Relaxed structures: In0.625Al0.375P/In0.375Ga0.625As0.9375P0.0625 on In0.375Ga0.625As(001)

Each layer is strained to the substrate's lattice, and an alloy is one quasirandom cell.

A superlattice of the two layers (Al7As23Ga15In26P25), relaxed in r2SCAN:
96
Lattice="8.2222 0 0 0 8.2222 0 0 0 34.2366" pbc="T T T"
In 0.01 4.119 0.698
Al 4.103 4.117 0.679
In 0.011 8.208 0.656
In 4.105 8.209 0.69
P 6.051 4.117 2.026
P 2.174 4.117 2.063
P 6.178 8.214 2.136
P 2.049 8.214 2.17
In 2.097 2.087 3.603
In 6.131 2.088 3.553
In 2.097 6.133 3.616
In 6.13 6.131 3.565
P 8.2 2.169 5.01
P 8.2 6.053 5.019
P 4.14 2.054 5.129
P 4.14 6.167 5.138
Al 4.149 0.001 6.381
In 8.172 0.002 6.369
Al 4.148 4.109 6.371
Al 8.183 4.109 6.36
P 2.053 4.11 7.524
P 2.16 0.001 7.639
P 6.166 4.11 7.709
P 6.048 0.001 7.823
In 2.091 2.093 9.049
Al 6.135 2.088 9.049
In 2.091 6.13 9.048
Al 6.135 6.135 9.049
P 8.119 2.047 10.349
P 8.119 6.178 10.35
P 4.22 2.172 10.461
P 4.22 6.051 10.462
In 4.15 0.002 11.817
Al 4.152 4.111 11.838
In 8.18 4.111 11.814
In 8.178 0.002 11.855
P 2.153 4.109 13.138
P 6.065 4.11 13.232
P 2.073 0.004 13.267
P 6.143 0.004 13.36
In 2.094 2.101 14.706
In 2.095 6.124 14.695
In 6.128 2.099 14.771
In 6.127 6.126 14.761
P 0.016 6.146 16.145
P 0.016 2.081 16.164
P 4.093 2.158 16.287
P 4.093 6.066 16.271
Ga 4.104 4.119 17.632
In 0.009 8.217 17.604
In 4.098 8.215 17.65
In 0.003 4.123 17.656
As 2.163 4.126 19.12
As 6.054 4.125 19.121
As 2.042 8.207 19.225
As 6.175 8.206 19.205
Ga 2.084 2.087 20.49
Ga 6.129 2.074 20.494
Ga 2.086 6.134 20.552
Ga 6.128 6.145 20.555
As 0 2.146 21.79
As 4.102 2.049 21.895
As 0.001 6.072 21.878
As 4.101 6.181 21.984
In 0.039 0.038 23.33
Ga 4.064 0.049 23.337
Ga 0 4.066 23.275
Ga 4.109 4.074 23.286
As 2.054 4.021 24.642
As 6.167 4.018 24.64
P 2.166 0.102 24.748
As 6.056 0.093 24.75
Ga 2.097 2.049 26.11
Ga 6.135 2.089 26.149
In 2.1 6.18 26.127
In 6.13 6.132 26.168
As 0.013 2.038 27.45
As 4.107 2.16 27.569
As 0.015 6.193 27.649
As 4.101 6.057 27.768
In 4.115 0.049 29.124
In 0.013 4.06 29.099
Ga 4.103 4.057 29.146
In 0 0.062 29.167
As 2.142 4.074 30.611
As 6.086 4.075 30.596
As 2.08 0.02 30.729
As 6.145 0.02 30.735
Ga 2.095 6.125 31.999
Ga 6.131 6.121 32.001
Ga 2.095 2.082 32.054
Ga 6.13 2.088 32.055
As 0.004 2.076 33.346
As 0.005 6.137 33.304
As 4.109 6.067 33.424
As 4.109 2.148 33.465
